Relaxed point defects in Cd3ZnO4 (Pmn21)

Each is one defect in a periodic cell, named by the atoms that it adds and removes. Nearby atoms may have rearranged, and its site needn't be the most stable one. Unless it was free, the lattice is the bulk crystal's, which may come from another functional.

One interstitial O atom (Cd24O33Zn8, charge -1, atomic moments summing to 0.9 μB), loosely relaxed in r2SCAN:
65
Lattice="7.0525 6.1169 -5.5703 7.0525 -6.1169 -5.5703 -7.0525 6.1169 -5.5703" pbc="T T T"
Zn 7.047 5.078 -13.888
Cd 3.524 5.202 -13.854
O 8.689 4.109 -13.36
O 5.399 4.186 -13.286
O 3.529 7.288 -13.197
Cd 7.232 0.842 -11.204
Zn 10.57 0.996 -11.157
Zn 3.52 7.31 -11.234
Zn 3.496 1.145 -11.091
Cd 5.169 4.064 -11.057
Cd 8.805 4.085 -11.142
Cd -0.009 7.08 -11.123
Cd 1.765 10.323 -11.143
Cd 1.885 4.04 -11.049
O 1.646 1.839 -10.794
O 5.357 1.837 -10.774
O 3.515 5.49 -10.659
O 8.975 1.977 -10.563
O 1.853 8.185 -10.64
O 0.042 5.03 -10.352
O 7.011 5.029 -10.351
O -0.062 11.118 -10.276
O 3.569 3.027 -9.557
Cd 1.816 2.007 -8.489
Cd 5.253 2.017 -8.453
Cd -1.677 2.059 -8.353
Cd 8.74 2.064 -8.352
Cd 3.55 5.049 -8.404
Zn 0.013 5.063 -8.389
Zn 7.053 5.064 -8.385
Cd 1.804 8.128 -8.427
Cd 3.526 -0.976 -8.293
Zn 7.061 -1.044 -8.32
Cd -3.516 5.197 -8.346
Cd -1.719 8.17 -8.23
O 5.418 -2.005 -7.79
O 0.069 0.858 -7.775
O 6.994 0.857 -7.782
O -1.642 4.183 -7.787
O 8.715 4.187 -7.791
O 0.058 6.946 -7.84
O 8.706 -1.929 -7.711
O 1.585 4.118 -7.734
O 5.502 4.119 -7.697
O 3.525 7.093 -7.562
O 3.528 1.018 -7.458
O -3.527 7.206 -7.507
Cd 6.845 -5.277 -5.653
Cd 5.302 -2.034 -5.572
Cd 1.815 3.996 -5.553
Cd -1.78 4.204 -5.571
Cd 0.006 0.966 -5.549
Zn 3.523 1.016 -5.516
Cd 5.231 3.997 -5.529
O -1.865 2.065 -5.072
O 5.106 -4.138 -4.989
O 3.527 -0.885 -4.982
O 1.885 1.916 -4.885
O 5.163 1.909 -4.882
O 3.517 5.257 -4.943
O -3.533 5.357 -4.934
O 0.055 4.996 -4.712
Cd -1.809 2.016 -2.859
Cd 1.714 2.054 -2.658
O -0.064 0.833 -2.295

O in place of one Cd atom (Cd23O33Zn8, charge -2), loosely relaxed in r2SCAN:
64
Lattice="7.0525 6.1169 -5.5703 7.0525 -6.1169 -5.5703 -7.0525 6.1169 -5.5703" pbc="T T T"
Cd 3.519 5.163 -13.875
Zn 7.072 5.068 -13.797
O 8.771 4.149 -13.274
O 5.371 4.15 -13.291
O 3.592 7.21 -13.113
Cd 7.032 0.959 -11.202
Zn 10.438 0.982 -11.205
Cd 1.765 10.312 -11.185
Zn 3.576 1.048 -11.144
Cd 1.697 4.026 -11.125
Cd 5.173 4.006 -11.104
Cd 8.933 4.051 -11.086
Cd 0.001 7.169 -11.118
Zn 3.563 7.169 -11.136
O 1.912 8.124 -10.667
O 3.467 5.283 -10.602
O 5.222 1.911 -10.49
O 8.866 1.933 -10.524
O 2.094 2.044 -10.502
O 7.04 4.82 -10.42
O -0.004 5.124 -10.316
O 0.05 10.787 -10.082
Cd -1.725 8.23 -8.502
Cd 1.716 8.223 -8.472
Cd 3.526 -0.964 -8.43
Zn 7.055 -1.037 -8.397
Cd 1.675 1.933 -8.406
Zn 7.071 4.987 -8.449
Zn 0.005 5.081 -8.35
Cd 3.481 5.129 -8.402
Cd -1.616 1.963 -8.337
Cd 5.288 2.026 -8.285
Cd 8.825 1.996 -8.319
Cd -3.459 5.158 -8.286
O 5.406 -1.953 -7.836
O 8.682 -1.954 -7.779
O 7.058 0.823 -7.76
O -1.597 4.099 -7.755
O 1.62 4.1 -7.803
O 8.736 4.134 -7.827
O 5.394 4.172 -7.812
O -0.016 6.985 -7.847
O 3.376 7.144 -7.577
O 0.014 0.79 -7.539
O 3.504 1.03 -7.55
O -3.415 7.213 -7.548
O 5.813 -4.601 -5.816
Cd 5.306 -1.885 -5.651
Zn 3.516 1.079 -5.589
Cd 1.791 4.052 -5.593
Cd 5.346 4.331 -5.598
Cd -1.732 3.984 -5.516
Cd 0.002 0.897 -5.257
O 5.154 2.073 -5.13
O -3.458 5.263 -5.069
O 1.934 2.002 -4.958
O 4.793 -3.912 -4.885
O 3.554 -0.778 -4.925
O 3.488 5.287 -4.949
O -1.932 1.951 -4.839
O 0.024 5.055 -4.788
O 0.088 0.779 -2.889
Cd 1.79 2.02 -2.678
Cd -1.699 1.923 -2.498

O in place of one Cd atom (Cd23O33Zn8, charge -4), relaxed in r2SCAN:
64
Lattice="7.0525 6.1169 -5.5703 7.0525 -6.1169 -5.5703 -7.0525 6.1169 -5.5703" pbc="T T T"
Zn 7.048 5.006 -13.866
Cd 3.544 5.116 -13.83
O 5.381 4.025 -13.327
O 8.721 4.033 -13.338
O 3.585 7.174 -13.135
Cd 7.044 0.511 -11.457
Zn 3.681 0.997 -11.182
Zn 10.422 1.028 -11.161
Zn 3.525 7.187 -11.187
Cd 1.737 10.379 -11.206
Cd 5.103 3.894 -11.099
Cd 8.923 3.916 -11.11
Cd 1.611 4.022 -11.053
O 8.625 1.771 -10.777
O 5.461 1.755 -10.749
O 3.495 5.334 -10.627
O -0.03 5.417 -10.583
O 1.953 8.234 -10.624
O 7.016 4.792 -10.419
O 2.916 2.484 -10.275
O 11.139 2.493 -10.166
O -0.011 11.076 -10.224
O -0.014 2.905 -9.742
Zn -0.003 4.788 -8.652
Cd 5.231 1.957 -8.57
Cd 8.937 1.969 -8.597
Cd -1.606 1.974 -8.476
Cd 1.623 1.977 -8.532
Zn 7.05 4.951 -8.455
Cd 3.498 5.057 -8.446
Cd -1.732 8.054 -8.434
Cd 1.752 8.059 -8.421
Zn 7.056 -1.03 -8.295
Cd 3.509 -0.988 -8.234
O 0.011 6.794 -8.055
O 7.084 0.895 -7.905
O 5.398 4.064 -7.84
O 8.709 4.068 -7.85
O 5.417 -2 -7.728
O 8.694 -2.005 -7.743
O -1.661 4.184 -7.683
O 1.664 4.175 -7.699
O 0.021 0.696 -7.567
O 3.483 1.089 -7.588
O -3.507 7.06 -7.572
O 3.542 7.098 -7.545
Cd 7.061 1.29 -5.721
Zn 3.522 1.076 -5.635
Cd 5.295 4.256 -5.627
Cd 5.402 -2.131 -5.472
Cd -1.846 3.997 -5.532
Cd 1.822 3.991 -5.543
Cd 0.005 0.823 -5.36
O 3.515 -0.791 -5.109
O 5.102 2.107 -5.064
O -1.897 1.919 -4.929
O 1.902 1.921 -4.92
O -3.518 5.293 -4.902
O 3.493 5.302 -4.921
O -0.008 4.823 -4.67
Cd 3.564 -1.089 -2.926
Cd -1.722 1.993 -2.701
Cd 1.757 1.981 -2.684
O 0.012 0.744 -2.631

O in place of one Cd atom (Cd23O33Zn8, charge -1, atomic moments summing to 0.9 μB), loosely relaxed in r2SCAN:
64
Lattice="7.0525 6.1169 -5.5703 7.0525 -6.1169 -5.5703 -7.0525 6.1169 -5.5703" pbc="T T T"
O 7.012 5.085 -15.766
Cd 3.514 5.135 -13.893
Zn 7.051 5.085 -13.855
O 8.736 4.128 -13.368
O 5.385 4.137 -13.326
O 3.578 7.202 -13.167
Zn 10.367 0.903 -11.194
Cd 8.868 4.064 -11.171
Zn 3.532 7.193 -11.178
Zn 3.576 1.037 -11.139
Cd 7.06 0.968 -11.147
Cd 1.722 4.044 -11.123
Cd 5.166 4.035 -11.127
Cd 0.032 7.161 -11.143
Cd 1.68 10.406 -11.121
O 1.902 8.194 -10.68
O 3.47 5.325 -10.593
O 5.224 1.931 -10.523
O 2.087 2.048 -10.521
O 8.917 1.967 -10.51
O 7.026 4.828 -10.386
O 0.024 5.134 -10.299
Cd 1.759 8.169 -8.475
Zn 7.052 -1.052 -8.395
Cd 3.541 -0.975 -8.404
Cd 1.699 1.917 -8.424
Zn 7.04 4.996 -8.416
Cd 3.474 5.11 -8.391
Cd -1.708 8.173 -8.432
Cd 5.274 2.021 -8.318
Cd 8.797 2.034 -8.297
Cd -3.524 5.138 -8.3
Zn 0.02 5.084 -8.331
Cd -1.599 1.964 -8.213
O 5.414 -1.995 -7.778
O 8.679 -1.959 -7.774
O 7.045 0.814 -7.781
O -1.621 4.108 -7.826
O 1.62 4.083 -7.788
O 5.374 4.154 -7.794
O 8.69 4.153 -7.771
O 0.035 6.973 -7.796
O 0.05 0.785 -7.515
O 3.516 1.019 -7.527
O -3.427 7.175 -7.541
O 3.46 7.151 -7.547
O 5.989 -4.555 -5.765
Cd 5.32 -1.828 -5.603
Zn 3.532 1.053 -5.567
Cd -1.754 4.033 -5.579
Cd 1.761 3.99 -5.577
Cd 5.333 4.217 -5.575
Cd 0.029 0.89 -5.245
O 5.184 2.02 -5.069
O 4.95 -4.082 -4.973
O 3.475 5.233 -4.968
O -3.472 5.264 -5.038
O 3.522 -0.834 -4.945
O -1.926 1.971 -4.942
O 1.958 1.96 -4.898
O 0.011 5.042 -4.785
O 0.038 0.803 -2.832
Cd -1.743 1.964 -2.671
Cd 1.783 2.007 -2.628

O in place of one Cd atom (Cd23O33Zn8, charge -3, atomic moments summing to 0.9 μB), loosely relaxed in r2SCAN:
64
Lattice="7.0525 6.1169 -5.5703 7.0525 -6.1169 -5.5703 -7.0525 6.1169 -5.5703" pbc="T T T"
Zn 7.052 5.037 -13.869
Cd 3.513 5.118 -13.844
O 5.377 4.056 -13.361
O 8.73 4.059 -13.363
O 3.589 7.182 -13.15
Cd 7.044 0.644 -11.318
Zn 3.685 0.98 -11.182
Zn 10.411 0.978 -11.181
Zn 3.521 7.174 -11.195
Cd 1.734 10.37 -11.163
Cd 5.157 3.964 -11.141
Cd 8.949 3.967 -11.142
Cd 1.612 4.01 -11.047
O 5.393 1.835 -10.676
O 8.7 1.837 -10.689
O 3.482 5.305 -10.653
O 1.927 8.205 -10.646
O -0.004 5.379 -10.463
O 7.052 4.785 -10.417
O 2.81 2.398 -10.268
O 11.282 2.401 -10.269
O -0.006 11.138 -10.225
O -0.002 2.686 -9.928
Cd -1.602 1.922 -8.508
Cd 1.596 1.92 -8.506
Cd 5.209 1.989 -8.486
Cd 8.895 1.991 -8.498
Zn -0.001 4.926 -8.543
Zn 7.053 4.953 -8.45
Cd 3.493 5.05 -8.464
Cd -1.741 8.083 -8.453
Cd 1.741 8.082 -8.442
Zn 7.053 -1.053 -8.331
Cd 3.543 -1.001 -8.283
O 7.054 0.868 -7.9
O -0.002 6.866 -7.929
O -1.636 4.129 -7.768
O 1.635 4.129 -7.772
O 5.393 4.097 -7.819
O 8.711 4.096 -7.816
O 5.429 -2.005 -7.72
O 8.678 -2.003 -7.723
O 3.459 1.06 -7.581
O -3.498 7.086 -7.564
O 3.5 7.08 -7.563
O -0.004 0.718 -7.524
Cd 7.052 1.228 -5.716
Zn 3.525 1.057 -5.626
Cd -1.809 3.972 -5.598
Cd 1.801 3.978 -5.601
Cd 5.307 4.258 -5.595
Cd 5.432 -2.105 -5.473
Cd -0.002 0.845 -5.295
O 3.565 -0.808 -5.073
O 5.121 2.091 -5.085
O -1.934 1.929 -4.921
O 1.926 1.932 -4.928
O -3.474 5.267 -4.946
O 3.465 5.267 -4.937
O -0.005 4.851 -4.712
Cd 3.559 -1.064 -2.884
O 0.003 0.768 -2.776
Cd -1.757 1.988 -2.685
Cd 1.76 1.991 -2.692

O in place of one Cd atom (Cd23O33Zn8, charge +1, atomic moments summing to 0.9 μB), loosely relaxed in r2SCAN:
64
Lattice="7.0525 6.1169 -5.5703 7.0525 -6.1169 -5.5703 -7.0525 6.1169 -5.5703" pbc="T T T"
O 7.352 5.542 -15.884
Zn 7.107 5.182 -13.777
O 5.45 4.176 -13.584
O 8.715 4.163 -13.449
O 3.486 7.19 -13.086
Cd 5.235 4.058 -11.329
Zn 3.558 0.89 -11.204
Zn 10.516 1.046 -11.152
Cd 8.904 4.092 -11.203
Cd 1.871 10.156 -11.167
Cd 6.946 0.987 -11.083
Cd 1.7 4.132 -11.109
Zn 3.474 7.14 -11.129
O 0.432 0.763 -10.886
O 5.01 1.997 -10.571
O 8.859 1.972 -10.62
O 3.506 5.213 -10.6
O 1.808 8.079 -10.56
O 1.607 1.424 -10.414
O 7.026 4.83 -10.424
O -0.034 5.084 -10.309
Cd 3.589 -0.961 -8.353
Zn 7.058 -1.047 -8.373
Cd -1.746 1.979 -8.372
Cd 8.806 2.039 -8.407
Cd 5.307 2.105 -8.359
Zn 7.085 5.02 -8.439
Cd 3.602 5.139 -8.38
Cd -1.758 8.119 -8.413
Cd 10.534 -0.936 -8.337
Zn -0.012 5.085 -8.341
Cd 1.707 8.116 -8.337
Cd 1.65 1.984 -8.076
O 1.671 4.146 -7.896
O 7.04 0.849 -7.843
O -1.634 4.128 -7.787
O 8.713 4.154 -7.775
O 5.443 -1.966 -7.748
O 8.69 -1.993 -7.718
O 5.476 4.19 -7.685
O -0.047 6.948 -7.73
O 3.547 1.082 -7.59
O -0.089 0.844 -7.501
O 3.48 7.145 -7.54
O -3.552 7.2 -7.55
Cd 7.002 0.97 -5.637
Zn 3.563 1.111 -5.613
Cd -1.702 3.987 -5.578
Cd 1.799 4.155 -5.641
Cd 5.265 -2.042 -5.539
Cd 5.359 4.258 -5.495
Cd -0.065 0.911 -5.245
O 1.902 2.031 -5.127
O 5.198 2.103 -5.054
O 3.533 -0.756 -5.01
O -3.458 5.201 -4.997
O 3.538 5.3 -4.971
O 4.955 -4.07 -4.931
O -2.009 1.954 -4.91
O 0.021 5.051 -4.763
O 0.015 0.834 -2.887
Cd 1.77 2.058 -2.859
Cd 3.551 -0.977 -2.805
Cd -1.765 2.02 -2.649

O in place of one Zn atom (Cd24O33Zn7, charge -2), loosely relaxed in r2SCAN:
64
Lattice="7.0525 6.1169 -5.5703 7.0525 -6.1169 -5.5703 -7.0525 6.1169 -5.5703" pbc="T T T"
Zn 7.053 4.975 -13.969
O 5.297 4.124 -13.665
O 8.811 4.123 -13.669
O 3.535 7.083 -13.096
O 7.054 2.147 -12.56
Cd 5.38 3.88 -11.445
Cd 8.72 3.878 -11.448
Zn 3.533 1.034 -11.162
Zn 10.569 1.033 -11.163
Zn 3.612 7.111 -11.145
Cd 1.852 10.241 -10.96
Cd 7.051 0.952 -10.772
Cd 1.822 4.117 -10.783
O 1.945 8.064 -10.664
O 1.83 1.916 -10.635
O 3.711 5.219 -10.618
O 5.046 1.977 -10.399
O 9.055 1.976 -10.4
O 7.051 4.903 -10.386
O -0.003 11.221 -10.367
O -0.001 5.321 -10.314
O -0.001 6.221 -9.075
Cd 3.701 -1.028 -8.362
Cd 10.406 -1.027 -8.361
Cd -1.71 1.824 -8.401
Cd 1.712 1.826 -8.399
Zn 7.054 5.029 -8.426
Cd 3.689 5.175 -8.39
Cd -1.597 7.916 -8.44
Cd 1.598 7.913 -8.442
Zn 7.054 -1.09 -8.3
Cd 5.195 2.131 -8.232
Cd 8.911 2.131 -8.233
O 7.054 0.873 -7.98
O -1.968 3.924 -8.013
O 1.972 3.925 -8.007
O 0.002 0.69 -7.653
O 5.49 4.191 -7.615
O 8.618 4.191 -7.614
O -3.498 7.201 -7.568
O 3.5 7.202 -7.569
O 5.49 -1.969 -7.501
O 8.618 -1.969 -7.503
O 3.52 0.964 -7.526
Cd -1.704 4.082 -5.877
Cd 1.699 4.083 -5.873
Cd 7.05 -5.187 -5.769
Cd 7.051 1.178 -5.779
Zn 3.438 0.992 -5.574
Cd -0.001 0.891 -5.416
Cd 5.196 4.123 -5.392
Cd 5.228 -2 -5.211
O 5.217 -4.201 -5.066
O 5.104 1.946 -5.092
O 3.336 -0.9 -5.049
O -1.861 2.024 -4.982
O 1.858 2.023 -4.982
O -3.38 5.274 -5.016
O 3.376 5.274 -5.015
O -0.004 4.93 -4.728
Cd 3.365 -0.943 -2.821
Cd -1.788 2.129 -2.762
Cd 1.79 2.129 -2.763
O 0.001 0.858 -2.414

O in place of one Zn atom (Cd24O33Zn7, charge -1, atomic moments summing to 0.9 μB), loosely relaxed in r2SCAN:
64
Lattice="7.0525 6.1169 -5.5703 7.0525 -6.1169 -5.5703 -7.0525 6.1169 -5.5703" pbc="T T T"
Zn 7.052 4.999 -13.957
O 5.286 4.181 -13.613
O 8.819 4.177 -13.62
O 3.52 7.135 -13.085
O 7.053 2.013 -12.662
Cd 5.37 3.937 -11.406
Cd 8.728 3.937 -11.411
Zn 3.52 1.008 -11.166
Zn 10.578 1.015 -11.162
Zn 3.585 7.126 -11.135
Cd 1.852 10.209 -10.954
Cd 7.05 0.956 -10.797
Cd 1.916 4.037 -10.833
O 1.823 1.874 -10.607
O 3.701 5.246 -10.592
O 1.874 8.007 -10.592
O 5.047 1.982 -10.457
O 9.049 1.987 -10.455
O 7.05 4.916 -10.359
O -0.002 11.178 -10.354
O -0.009 5.25 -10.322
O -0.036 5.899 -9.11
Cd 3.712 -0.986 -8.376
Cd 10.397 -0.973 -8.366
Cd 1.716 1.837 -8.366
Cd -1.7 1.859 -8.367
Zn 7.067 5.035 -8.396
Cd 3.7 5.173 -8.366
Cd -1.693 8.032 -8.384
Cd 1.689 8.028 -8.385
Zn 7.058 -1.098 -8.322
Cd 5.19 2.149 -8.297
Cd 8.905 2.145 -8.294
O 7.05 0.875 -8.011
O -1.879 3.986 -8.046
O 1.944 3.954 -8.04
O 0.001 0.708 -7.637
O 5.501 4.176 -7.6
O 8.636 4.18 -7.601
O -3.542 7.204 -7.567
O 3.54 7.206 -7.565
O 5.489 -1.957 -7.516
O 8.625 -1.951 -7.503
O 3.547 0.996 -7.51
Cd 7.031 1.208 -5.856
Cd -1.69 4.087 -5.888
Cd 1.692 4.089 -5.896
Cd 7.049 -5.229 -5.758
Zn 3.449 1.009 -5.561
Cd -0.007 0.905 -5.408
Cd 5.19 4.103 -5.386
Cd 5.127 -2.076 -5.289
O 5.223 -4.236 -5.037
O 3.343 -0.874 -5.02
O 5.149 1.907 -5.02
O -1.882 2.036 -4.995
O 1.865 2.037 -4.995
O -3.384 5.249 -5.027
O 3.376 5.258 -5.018
O 0.002 4.933 -4.734
Cd 3.388 -0.949 -2.793
Cd -1.763 2.138 -2.783
Cd 1.766 2.146 -2.782
O 0.003 0.858 -2.405

O in place of one Zn atom (Cd24O33Zn7, charge +1, atomic moments summing to 0.9 μB), loosely relaxed in r2SCAN:
64
Lattice="7.0525 6.1169 -5.5703 7.0525 -6.1169 -5.5703 -7.0525 6.1169 -5.5703" pbc="T T T"
Zn 7.054 5.006 -13.939
Cd 3.482 5.088 -13.879
O 5.407 4.072 -13.38
O 8.701 4.073 -13.381
O 3.525 7.125 -13.124
Cd 5.282 4.097 -11.167
Cd 8.817 4.098 -11.167
Zn 3.568 7.182 -11.174
Zn 3.513 1.03 -11.121
Zn 10.586 1.031 -11.12
Cd 1.816 10.264 -11.141
Cd 1.819 4.085 -10.97
Cd 7.049 0.926 -10.902
O 1.86 1.957 -10.565
O 5.181 1.963 -10.617
O 8.916 1.963 -10.619
O 3.552 5.315 -10.568
O 1.909 8.112 -10.632
O 7.049 5.036 -10.333
O -0.003 11.141 -10.324
O -0.002 5.304 -10.127
O -0.002 5.436 -8.664
Cd 5.242 2.045 -8.366
Cd 8.864 2.045 -8.367
Zn 7.053 5.07 -8.373
Cd 3.624 5.181 -8.356
Cd -1.888 8.136 -8.441
Cd 1.89 8.137 -8.443
Zn 7.053 -1.067 -8.316
Cd 3.573 -1.028 -8.309
Cd -1.708 1.923 -8.34
Cd 1.71 1.923 -8.339
O 0.001 6.797 -8.283
O 7.053 0.856 -7.876
O -1.911 3.995 -7.831
O 1.914 3.995 -7.832
O 5.456 4.124 -7.769
O 8.652 4.124 -7.771
O 0.001 0.73 -7.709
O 5.456 -1.958 -7.604
O 8.652 -1.958 -7.605
O 3.53 1.008 -7.554
O -3.564 7.189 -7.512
O 3.565 7.189 -7.512
Cd 7.049 1.182 -5.697
Cd -1.765 4.094 -5.679
Cd 1.758 4.095 -5.681
Cd 7.049 -5.187 -5.579
Zn 3.479 1.066 -5.604
Cd 5.23 4.147 -5.569
Cd -0.004 0.979 -5.495
Cd 5.229 -2.031 -5.4
O 5.137 1.995 -5.06
O 5.185 -4.158 -4.994
O 3.495 -0.802 -4.998
O -1.887 2.003 -4.954
O 1.879 2.003 -4.957
O -3.48 5.288 -4.94
O 3.473 5.289 -4.94
O -0.003 4.979 -4.726
Cd 3.432 -0.936 -2.785
Cd -1.712 2.079 -2.746
Cd 1.713 2.079 -2.748
O 0.001 0.823 -2.216

Cd in place of one O atom (Cd25O31Zn8, charge +4), loosely relaxed in r2SCAN:
64
Lattice="7.0525 6.1169 -5.5703 7.0525 -6.1169 -5.5703 -7.0525 6.1169 -5.5703" pbc="T T T"
Cd 3.564 5.136 -13.937
Zn 6.992 5.148 -13.881
O 5.419 4.122 -13.352
O 8.706 4.471 -13.181
O 3.476 7.131 -13.114
Cd 1.796 3.925 -11.366
Zn 10.52 1.002 -11.24
Cd 5.262 4.011 -11.181
Zn 3.515 7.203 -11.202
Cd 7.046 0.917 -11.135
Zn 3.495 0.966 -11.131
Cd 1.78 10.105 -11.052
Cd 8.818 4.2 -10.979
O 8.912 2.004 -10.729
O 1.841 1.923 -10.56
O 5.148 1.909 -10.636
O 3.452 5.247 -10.468
O 1.827 7.951 -10.369
O 0.133 5.04 -10.243
O 6.933 5.019 -10.209
O 0.037 11.13 -10.247
Cd 1.85 5.992 -9.097
Cd 8.809 1.948 -8.497
Cd -1.861 1.96 -8.494
Zn -0.65 5.228 -8.455
Cd 4.539 5.384 -8.484
Zn 7.07 -1.076 -8.427
Cd 1.73 1.651 -8.415
Cd 5.334 1.963 -8.445
Cd 3.625 -0.892 -8.286
Zn 7.267 4.956 -8.27
Cd -1.778 8.128 -8.292
Cd 1.701 8.57 -8.132
O 8.72 -2.074 -7.971
O 7.087 0.773 -7.854
O 0.112 6.887 -7.838
O 5.459 -1.935 -7.73
O -0.129 0.901 -7.724
O -1.787 4.008 -7.711
O 8.796 3.979 -7.688
O 3.365 7.061 -7.69
O 5.705 3.931 -7.591
O 3.563 1.162 -7.489
O -3.551 7.166 -7.51
Cd 6.974 1.01 -5.709
Cd 7.004 -5.243 -5.569
Cd 5.297 -2.038 -5.545
Cd -0.097 0.924 -5.516
Zn 3.53 1.026 -5.534
Cd -1.841 4.014 -5.491
Cd 5.305 4.011 -5.426
Cd 1.834 3.982 -5.199
O 5.117 -4.178 -5.139
O 1.834 1.861 -5.01
O 3.537 5.268 -5.047
O 3.6 -0.836 -4.917
O -1.958 1.911 -4.883
O 5.168 1.892 -4.901
O -3.56 5.24 -4.916
O -0.014 4.991 -4.837
Cd 1.665 1.847 -2.781
Cd 3.443 -0.97 -2.718
Cd -1.788 2.121 -2.698
O -0.14 0.722 -2.21

Zn in place of one O atom (Cd24O31Zn9, charge +4), relaxed in r2SCAN:
64
Lattice="7.0525 6.1169 -5.5703 7.0525 -6.1169 -5.5703 -7.0525 6.1169 -5.5703" pbc="T T T"
Zn 6.997 5.177 -13.885
O 5.388 4.149 -13.341
O 8.673 4.454 -13.146
O 3.452 7.101 -13.13
Cd 1.992 3.88 -11.504
Zn 10.52 1.004 -11.296
Zn 3.464 1.006 -11.198
Cd 7.036 1.089 -11.164
Zn 3.477 7.11 -11.201
Cd 1.754 10.094 -11.19
Cd -0.016 0.89 -11.065
Cd 5.174 4.174 -11.14
Cd 8.763 4.266 -10.929
O 5.109 2.01 -10.709
O 8.942 2.05 -10.75
O 1.845 1.979 -10.58
O 1.772 7.853 -10.366
O 3.19 5.285 -10.346
O 0.072 11.09 -10.254
O 6.894 5.108 -10.247
Zn 1.774 6.133 -9.107
Zn 7.012 -1.118 -8.621
Cd 10.594 -0.984 -8.491
Cd 5.312 1.946 -8.517
Cd 8.822 1.979 -8.518
Cd 3.47 -0.787 -8.385
Cd -1.874 2.021 -8.448
Cd 1.707 2.133 -8.376
Zn 7.12 5.046 -8.297
Cd -3.493 5.176 -8.318
Cd -1.695 8.105 -8.297
Cd 3.871 4.889 -8.083
Cd 1.734 8.57 -8.116
O 5.349 -2.023 -8.029
O 8.66 -2.025 -8.036
O 0.184 6.865 -7.972
O 7.073 0.724 -7.944
O -0.062 0.958 -7.872
O 1.661 4.349 -7.932
O 8.76 4.06 -7.826
O 3.315 7.037 -7.74
O 3.517 1.22 -7.555
O 5.661 3.921 -7.617
O -1.748 4.049 -7.643
O -3.541 7.223 -7.576
Zn -0.143 4.975 -7.516
Cd 4.979 -2.18 -5.884
Cd 6.977 1.204 -5.847
Cd -0.068 0.96 -5.668
Zn 3.528 1.043 -5.606
Cd 1.843 4.001 -5.544
Cd -1.967 3.96 -5.378
Cd 5.342 4.006 -5.405
O 5.107 -4.174 -5.116
O 1.84 1.901 -5.087
O -0.043 5.054 -5.112
O 3.559 5.26 -5.145
O 3.622 -0.821 -4.972
O -1.968 1.839 -4.991
O -3.643 5.275 -5.005
O 5.178 1.872 -4.929
Cd 1.677 1.883 -2.888
Cd -1.809 1.86 -2.803
O -0.047 0.782 -2.131
